Relaxed point defects in NbLi3Zn4Se4S4 (P-4)

Each is one defect in a periodic cell, named by the atoms that it adds and removes. Nearby atoms may have rearranged, and its site needn't be the most stable one. Unless it was free, the lattice is the bulk crystal's, which may come from another functional.

One interstitial Cu atom (CuLi12Nb4S16Se16Zn16, net moment 1 μB), relaxed in r2SCAN with the lattice free:
65
Lattice="11.2101 -0.0028 0.0016 -0.0028 11.2042 0.0017 -16.8093 -16.8006 11.1908" pbc="T T T"
Se -1.371 -1.33 1.448
Se 4.201 -1.285 1.41
Se 7.035 1.308 1.388
Se 4.206 4.251 1.395
Se 1.417 6.894 1.414
Se 7.032 6.862 1.414
Se 1.384 1.357 1.485
Se -1.346 4.214 1.466
Cu 0.019 2.776 2.901
Li 0.014 -2.809 2.985
Li 5.615 -2.805 3.016
Zn -2.765 -0.049 3.03
Li 5.625 2.772 2.999
Zn 2.764 0.043 3.098
Zn -2.758 5.55 3.122
Zn 2.81 5.601 3.056
S 4.176 -4.25 4.241
S -1.418 -4.217 4.241
S -4.149 -1.371 4.24
S 1.449 -1.411 4.243
S -1.385 1.423 4.188
S 4.206 1.365 4.246
S -4.18 4.202 4.246
S 1.404 4.157 4.187
Zn -5.597 -5.606 5.546
Zn 0.014 -5.528 5.53
Zn -2.813 -2.808 5.529
Zn 2.833 -2.808 5.535
Zn 0.01 -0.103 5.524
Zn -5.587 -0.02 5.542
Zn -8.301 2.785 5.535
Zn -2.879 2.778 5.54
Li 0.013 2.784 5.474
S -9.846 -9.756 6.833
S -4.207 -9.802 6.843
S -1.33 -7.08 6.833
S -6.98 -7.036 6.836
S -9.796 -4.186 6.829
S -4.203 -4.184 6.814
S -6.977 -1.433 6.819
S -1.393 -1.433 6.834
Zn -5.557 -8.379 8.011
Zn -11.206 -2.816 7.955
Zn -5.628 -2.848 7.978
Li -8.37 -11.201 8.062
Li -2.81 -11.23 8.099
Li -8.378 -5.602 8.093
Li -2.806 -5.626 8.061
Zn -11.187 -8.409 8.177
Se -4.266 -7.001 9.637
Se -6.914 -4.199 9.631
Se -9.891 -12.61 9.667
Se -4.297 -12.644 9.684
Se -12.543 -9.815 9.727
Se -6.883 -9.827 9.693
Se -9.836 -7.016 9.722
Se -12.504 -4.216 9.655
Li -14.027 -14.056 11.138
Li -8.349 -14.015 11.11
Nb -11.196 -5.598 11.143
Nb -5.584 -5.585 11.141
Nb -11.19 -11.228 11.15
Nb -5.59 -11.246 11.155
Li -14.047 -8.359 11.15
Li -8.333 -8.421 11.188
